Computed properties of Tl2Na2TiTe4 (C222)

Tl2Na2TiTe4 was built from Cs2Na2TiTe4 (C222; itself a constructed crystal) by replacing Cs by Tl.

Method
HSE06: hybrid DFT (our DFT code), gave the structure
r2SCAN: meta-GGA DFT (our DFT code), relaxed for itself
PET-MAD-S 1.6: machine-learned potential, relaxed for itself

Computing times, on virtual CPUs of a shared Intel Xeon server
Method | k-points | One run
HSE06 (our DFT code) | 3×3×3 | 3.6 min on 2 CPUs
r2SCAN (our DFT code) | 4×4×4 | 2.7 min on 2 CPUs
SCAN (GPAW) | 4×4×4 | not given
TM (VASP) | 4×4×4 | not given
r2SCANh (VASP) | 2×2×2 | not given
PET-MAD-S 1.6 | n/a | 1.3 s on 1 CPU
PBEsol+DMFT (w2dynamics) | 6×4×6 | not given
One run is the wall time to compute the 9-atom cell from scratch, at fixed geometry with those k-points, plus any analysis of its bands, orbitals and charges, which differs between methods. Semilocal runs correct the energies, forces and stresses of HSE06 (our DFT code) for a coarse k-mesh, and a single run's time leaves them out. DMFT's k-points and times are for primitive cells, which can have fewer atoms, and one run covers its bands and all the iterations of its loop.

A machine-learned potential finds that this structure, once disturbed, distorts and gains at least 39 meV per atom. Spin-orbit coupling is left out of the properties listed below, though the crystal holds Te and Tl. The HSE06 k-mesh is coarse, which can put its gap about 0.05 eV off.

Structure
data_Tl2Na2TiTe4
_symmetry_space_group_name_H-M 'C222'
_symmetry_Int_Tables_number 21
_cell_length_a 7.078
_cell_length_b 14.623
_cell_length_c 7.513
_cell_angle_alpha 90
_cell_angle_beta 90
_cell_angle_gamma 90
loop_
_atom_site_label
_atom_site_fract_x
_atom_site_fract_y
_atom_site_fract_z
Na1 0 0 0
Na2 0 0.5 0.5
Ti1 0 0.5 0
Te1 0.2013 0.6097 0.1989
Tl1 0.25 0.25 0.1479

Properties
Property | Method and value
Band gap (eV) | HSE06 gives 1.95, r2SCAN gives 1.43
Formation energy (eV/atom) | HSE06 gives −0.684, r2SCAN gives −0.700, PET-MAD-S 1.6 gives −0.729
Volume per atom (Å³) | HSE06 gives 43.20, r2SCAN gives 42.01, PET-MAD-S 1.6 gives 42.00
Harmonic-mean hole mass (m_e) | r2SCAN gives 1.17
Highest TO phonon at Γ (cm⁻¹) | HSE06 gives 293, r2SCAN gives 288, PET-MAD-S 1.6 gives 281

In HSE06 the gap is indirect. PBEsol in our DFT code disagrees on the formation energy, giving −0.482 eV/atom. Dynamical mean-field theory (PBEsol+DMFT in w2dynamics; U = 3.7 eV and J = 0.57 eV on Ti d; a static U of 2 eV on Te p) describes the paramagnet at 600 K. Such results depend on U and J, and a gap is typically 0.6 eV off. The paramagnet is an insulator, whose states are 4% Ti d just below the gap and 73% just above. It has a gap of about 1.3 eV and no large unscreened d moment.

Stability
At 0 K, HSE06 finds a vibration that is very soft or unstable.